Relaxed point defects in ZnMgSiO4 (Pnma)

Each is one defect in a periodic cell, named by the atoms that it adds and removes. Nearby atoms may have rearranged, and its site needn't be the most stable one. Unless it was free, the lattice is the bulk crystal's, which may come from another functional.

One Zn vacancy (Mg40O160Si40Zn39, charge -2), relaxed in r2SCAN:
279
Lattice="-10.2555 -5.9802 9.5501 10.2555 -5.9802 9.5501 0 5.9802 14.3252" pbc="T T T"
Mg 2.272 -1.451 2.345
Si -1.008 -1.505 2.748
O 0.525 -1.497 3.415
Zn -0.01 -2.979 4.782
Mg -2.822 -1.494 4.836
Zn 0.001 0.021 4.751
O -3.439 -3.187 5.844
O -0.977 -1.481 5.914
O 1.696 -3.184 6.12
O 1.698 0.2 6.125
O -0.545 1.497 6.158
Si 0.977 1.5 6.817
Mg 2.293 -1.489 7.127
Mg -2.299 -4.479 7.21
Zn -5.149 -3.008 7.171
Zn 5.138 -2.995 7.167
Si -0.975 -1.485 7.529
O -1.691 -2.789 8.226
O 0.546 -1.489 8.196
O -1.697 -0.193 8.236
O -4.132 -4.49 8.275
O 6.09 -4.476 8.278
O 0.981 -4.484 8.44
O 0.974 1.505 8.439
O 3.42 -2.781 8.506
O -4.573 -1.484 8.541
O 3.432 -0.188 8.502
Si 4.146 -1.488 9.205
Mg -7.504 -4.533 9.527
Mg 2.831 -4.482 9.507
Zn 0 -5.98 9.55
Zn -0.009 -2.991 9.56
Mg -2.831 -1.489 9.605
Zn 0.005 0.017 9.568
Zn 0.001 3.013 9.59
Si -4.141 -4.489 9.898
Si 6.098 -4.479 9.902
O -5.664 -4.487 10.55
O -3.422 -5.783 10.599
O 6.798 -5.774 10.617
O 4.572 -4.474 10.567
O -3.425 -3.19 10.599
O 6.81 -3.18 10.6
O -3.426 0.199 10.61
O -0.984 -1.493 10.673
O -6.109 -1.494 10.818
O 4.143 -1.489 10.828
O 1.69 -5.781 10.888
O -0.548 -4.487 10.93
O 1.689 -3.186 10.894
O 1.695 0.194 10.89
O -0.526 1.503 10.937
O 1.74 2.772 10.859
O -8.412 -5.74 10.985
Si -9.279 -4.517 11.569
Si 0.975 -4.485 11.595
Si 1 1.51 11.603
Zn -5.189 -5.961 11.936
Zn 5.145 -5.987 11.932
Zn -5.17 -3 11.919
Zn 5.141 -2.99 11.942
Mg 2.289 -1.486 11.903
Zn -5.128 0 11.937
Zn 5.128 0 11.938
Mg -2.31 -4.484 11.982
Mg 7.982 -4.513 11.983
Mg -2.268 1.543 12.01
Si -0.981 -7.476 12.283
Si -0.982 -1.49 12.296
O 0.559 4.439 12.839
O 0.543 -7.475 12.94
O -1.697 -6.18 12.988
O 8.528 -6.198 13.032
O -4.157 -4.483 13.048
O -1.702 -2.789 12.994
O 0.535 -1.481 12.963
O -1.709 -0.193 12.99
O -1.689 3.192 12.992
O 6.109 -4.486 13.062
O -9.271 -4.482 13.229
O 0.976 -4.484 13.216
O 1.012 1.506 13.217
O -4.577 -7.481 13.316
O 5.672 -7.469 13.324
O -6.8 -6.177 13.308
O 3.427 -6.181 13.271
O -6.827 -2.794 13.271
O 3.428 -2.794 13.277
O -4.59 -1.497 13.306
O 5.67 -1.5 13.317
O 3.438 -0.199 13.274
Si -6.094 -7.483 13.988
Si 4.145 -7.477 13.974
Si -6.113 -1.494 13.968
Si 4.148 -1.497 13.978
Zn -0.002 -5.994 14.334
Mg -7.444 -4.487 14.269
Mg 2.828 -4.491 14.284
Zn 0.005 -2.966 14.34
Zn -0.051 0.104 14.301
Mg 2.821 1.496 14.283
Mg -2.829 -7.478 14.372
Mg -2.836 -1.489 14.368
Mg 7.433 -1.508 14.366
Zn 0.12 3.267 14.38
Si -4.155 -4.482 14.67
Si 6.108 -4.487 14.682
Si -4.153 1.501 14.68
O -5.677 -4.48 15.338
O 4.582 -4.487 15.343
O 4.589 1.49 15.334
O -3.435 -9.17 15.37
O -0.99 -7.482 15.435
O -3.437 -5.779 15.372
O 6.822 -5.781 15.395
O -3.435 -3.186 15.374
O 6.821 -3.19 15.389
O -0.987 -1.482 15.437
O -3.432 0.201 15.377
O -3.459 2.798 15.392
O -1.069 4.406 15.492
O 1.702 -9.158 15.582
O -6.101 -7.483 15.612
O 4.142 -7.479 15.595
O -6.113 -1.493 15.591
O 4.146 -1.498 15.6
O 1.702 -5.786 15.655
O -0.54 -4.486 15.701
O -8.554 -3.189 15.666
O 1.698 -3.19 15.667
O 1.714 0.218 15.666
O -0.541 1.496 15.723
O 1.702 2.812 15.672
Si 0.983 -4.494 16.367
Si 0.974 1.507 16.361
Mg 2.281 -7.512 16.67
Zn -5.136 -5.974 16.712
Zn 5.123 -5.985 16.715
Zn -5.135 -2.988 16.705
Zn 5.135 -2.992 16.72
Mg -7.964 -1.496 16.659
Mg 2.293 -1.481 16.668
Zn -5.123 0.005 16.71
Zn 5.136 -0.006 16.713
Mg -2.293 -4.499 16.758
Mg 7.965 -4.484 16.766
Mg -2.282 1.532 16.755
Si -0.974 -7.488 17.064
Si -0.983 -1.486 17.058
O 0.541 -7.478 17.703
O 0.54 -1.493 17.725
O -1.703 -8.792 17.753
O -1.714 -6.198 17.759
O -4.145 -4.481 17.825
O 6.114 -4.487 17.835
O -1.698 -2.79 17.758
O 8.555 -2.791 17.76
O -1.702 -0.194 17.77
O -4.142 1.499 17.83
O 6.101 1.504 17.813
O -1.702 3.178 17.843
O 1.069 -10.386 17.933
O 3.459 -8.778 18.033
O 3.432 -6.181 18.048
O 0.987 -4.498 17.988
O -6.821 -2.789 18.036
O -6.821 -0.199 18.03
O 0.99 1.502 17.99
O -4.589 -7.47 18.091
O 3.435 -2.794 18.052
O -4.582 -1.492 18.082
O 5.677 -1.5 18.087
O 3.437 -0.201 18.054
O 3.435 3.19 18.055
Si 4.154 -7.481 18.745
Si -6.108 -1.492 18.743
Si 4.155 -1.497 18.756
Zn -0.122 -9.249 19.045
Mg -2.821 -7.476 19.143
Zn 0.05 -6.083 19.124
Mg -7.433 -4.472 19.059
Mg 2.836 -4.491 19.058
Zn -0.005 -3.014 19.085
Mg -2.828 -1.489 19.141
Zn 0.002 0.014 19.092
Mg 2.829 1.498 19.054
Mg 7.445 -1.493 19.156
Si -4.147 -4.482 19.448
Si 6.093 1.503 19.438
Si 6.114 -4.486 19.458
Si -4.145 1.498 19.451
O -5.67 -4.479 20.108
O 4.59 -4.483 20.119
O -3.428 -3.186 20.148
O 6.799 0.197 20.118
O -5.672 1.49 20.101
O 4.577 1.502 20.11
O -1.012 -7.486 20.208
O -3.438 -5.78 20.152
O 6.827 -3.186 20.154
O -0.976 -1.496 20.209
O 9.27 -1.498 20.197
O -3.426 0.201 20.154
O 1.688 -9.172 20.433
O 1.709 -5.787 20.436
O 1.702 -3.191 20.431
O -6.109 -1.494 20.363
O 4.157 -1.497 20.377
O -8.527 0.219 20.393
O 1.697 0.2 20.437
O -0.535 -4.499 20.462
O -0.542 1.495 20.485
O -0.559 -10.419 20.587
Si 0.982 -4.49 21.129
Si 0.982 1.497 21.142
Mg 2.268 -7.523 21.415
Mg -7.982 -1.467 21.443
Mg 2.31 -1.496 21.443
Mg -2.289 -4.493 21.522
Zn -5.141 -2.989 21.483
Zn 5.17 -2.98 21.506
Zn -5.145 0.008 21.493
Zn 5.189 -0.019 21.489
Si -1 -7.49 21.823
Si -0.974 -1.495 21.83
Si 9.279 -1.463 21.856
O 8.411 -0.24 22.441
O 0.526 -7.483 22.488
O -1.695 -6.174 22.535
O -1.689 -2.794 22.532
O 0.549 -1.493 22.496
O -1.689 -0.198 22.538
O -1.74 -8.752 22.566
O -4.143 -4.49 22.597
O 6.109 -4.486 22.607
O 3.427 -6.179 22.815
O 0.985 -4.487 22.752
O -6.811 -2.8 22.826
O 3.426 -2.79 22.826
O -6.798 -0.206 22.808
O 3.422 -0.196 22.826
O -4.572 -1.505 22.859
O 5.665 -1.493 22.875
Si -6.098 -1.5 23.524
Si 4.141 -1.49 23.528
Zn -0.001 -8.993 23.836
Mg 2.831 -4.49 23.82
Zn -0.005 -5.997 23.857
Zn 0.009 -2.989 23.865
Mg -2.831 -1.497 23.918
Mg 7.504 -1.447 23.898
Si -4.146 -4.491 24.22
O -3.433 -5.792 24.924
O 4.574 -4.495 24.884
O -3.42 -3.199 24.919
O -0.973 -7.485 24.986
O -0.981 -1.495 24.985
O -6.091 -1.504 25.147
O 1.698 -5.786 25.19
O -0.546 -4.49 25.229
O 1.691 -3.191 25.199
O 4.133 -1.49 25.15
Si 0.975 -4.494 25.896
Mg 2.299 -1.501 26.216
Mg -2.293 -4.491 26.298
Zn -5.138 -2.985 26.258
Zn 5.15 -2.971 26.254
Si -0.976 -7.48 26.608
O 0.546 -7.477 27.267
O -1.698 -6.18 27.301
O -1.696 -2.796 27.305
O 0.977 -4.499 27.511
O 3.44 -2.793 27.582
Mg 2.823 -4.485 28.589
Zn 0.01 -3.001 28.643
Zn -0.001 -6 28.675
O -0.525 -4.483 30.011
Si 1.008 -4.474 30.677
Mg -2.272 -4.529 31.08
